Relaxed surfaces of PdAuMo4N2 (P-3m1)

Miller indices refer to the conventional cell with roughly a = 5.7 Å, c = 29.3 Å. A slab's termination, or an adsorbate's site, needn't be the most stable one. Unless it was free, the lattice is the bulk crystal's, which may come from another functional.

A (0001) slab (8 Au, 32 Mo, 16 N and 8 Pd atoms), relaxed in r2SCAN:
64
Lattice="5.7233 0 0 -2.8617 4.9566 0 0 0 41.5126" pbc="T T F"
Au 1.43 0.826 7.241
Au 4.293 0.826 7.241
Au 2.862 3.305 7.241
Pd 0 3.304 7.374
Mo 0 1.644 9.549
Mo 2.862 1.652 9.544
Mo -1.438 4.134 9.549
Mo 1.438 4.134 9.549
N 1.434 0.828 10.926
N 4.29 0.828 10.926
N 0 3.304 10.914
N 2.862 3.301 10.926
Mo 0 1.654 12.336
Mo 2.862 1.652 12.338
Mo -1.43 4.13 12.336
Mo 1.43 4.13 12.336
Mo 1.43 0.826 14.618
Mo 4.293 0.826 14.618
Mo 0 3.304 14.614
Mo 2.862 3.305 14.618
N 0 1.652 16.034
N 2.862 1.652 16.023
N -1.431 4.13 16.034
N 1.431 4.13 16.034
Mo 1.431 0.826 17.407
Mo 4.292 0.826 17.407
Mo 0 3.304 17.406
Mo 2.862 3.304 17.407
Pd 0 1.645 19.553
Au 2.862 1.652 19.642
Pd -1.437 4.134 19.553
Pd 1.437 4.134 19.553
Au 0 3.304 21.871
Pd 1.425 0.823 21.96
Pd 4.298 0.823 21.96
Pd 2.862 3.311 21.96
Mo 0 1.652 24.106
Mo 2.862 1.652 24.106
Mo -1.431 4.13 24.106
Mo 1.431 4.13 24.106
N 1.431 0.826 25.479
N 4.292 0.826 25.479
N 0 3.304 25.49
N 2.862 3.304 25.479
Mo 0 1.652 26.895
Mo 2.862 1.652 26.899
Mo -1.431 4.131 26.895
Mo 1.431 4.131 26.895
Mo 1.432 0.827 29.176
Mo 4.291 0.827 29.176
Mo 0 3.304 29.174
Mo 2.862 3.303 29.176
N 0 1.656 30.586
N 2.862 1.652 30.599
N -1.428 4.129 30.586
N 1.428 4.129 30.586
Mo 1.424 0.822 31.963
Mo 4.299 0.822 31.963
Mo 0 3.304 31.969
Mo 2.862 3.312 31.963
Pd 2.862 1.652 34.138
Au 0 1.651 34.271
Au -1.432 4.131 34.271
Au 1.432 4.131 34.271

A (0001) slab (8 Au, 32 Mo, 16 N and 8 Pd atoms), relaxed in r2SCAN:
64
Lattice="5.7233 0 0 -2.8617 4.9566 0 0 0 41.6826" pbc="T T F"
Au 0 3.304 7.22
Pd 1.432 0.827 7.369
Pd 4.291 0.827 7.369
Pd 2.862 3.302 7.369
Mo 0 1.67 9.502
Mo 2.862 1.652 9.498
Mo -1.416 4.122 9.502
Mo 1.416 4.122 9.502
N 1.428 0.825 10.882
N 4.295 0.825 10.882
N 0 3.304 10.907
N 2.862 3.307 10.882
Mo 0 1.65 12.297
Mo 2.862 1.652 12.289
Mo -1.433 4.132 12.297
Mo 1.433 4.132 12.297
Mo 1.431 0.826 14.577
Mo 4.292 0.826 14.577
Mo 0 3.304 14.578
Mo 2.862 3.304 14.577
N 0 1.655 15.992
N 2.862 1.652 15.995
N -1.429 4.129 15.992
N 1.429 4.129 15.992
Mo 1.433 0.827 17.361
Mo 4.29 0.827 17.361
Mo 0 3.304 17.366
Mo 2.862 3.302 17.361
Au 0 1.658 19.642
Pd 2.862 1.652 19.577
Au -1.426 4.128 19.642
Au 1.426 4.128 19.642
Au 1.436 0.829 22.041
Au 4.287 0.829 22.041
Au 2.862 3.298 22.041
Pd 0 3.304 22.106
Mo 0 1.655 24.322
Mo 2.862 1.652 24.316
Mo -1.428 4.129 24.322
Mo 1.428 4.129 24.322
N 1.433 0.827 25.69
N 4.29 0.827 25.69
N 0 3.304 25.688
N 2.862 3.302 25.69
Mo 0 1.653 27.105
Mo 2.862 1.652 27.105
Mo -1.43 4.13 27.105
Mo 1.43 4.13 27.105
Mo 1.429 0.825 29.386
Mo 4.294 0.825 29.386
Mo 0 3.304 29.394
Mo 2.862 3.307 29.386
N 0 1.649 30.801
N 2.862 1.652 30.775
N -1.433 4.132 30.801
N 1.433 4.132 30.801
Mo 1.446 0.835 32.181
Mo 4.277 0.835 32.181
Mo 0 3.304 32.185
Mo 2.862 3.287 32.181
Pd 0 1.654 34.313
Pd -1.429 4.13 34.313
Pd 1.429 4.13 34.313
Au 2.862 1.652 34.463
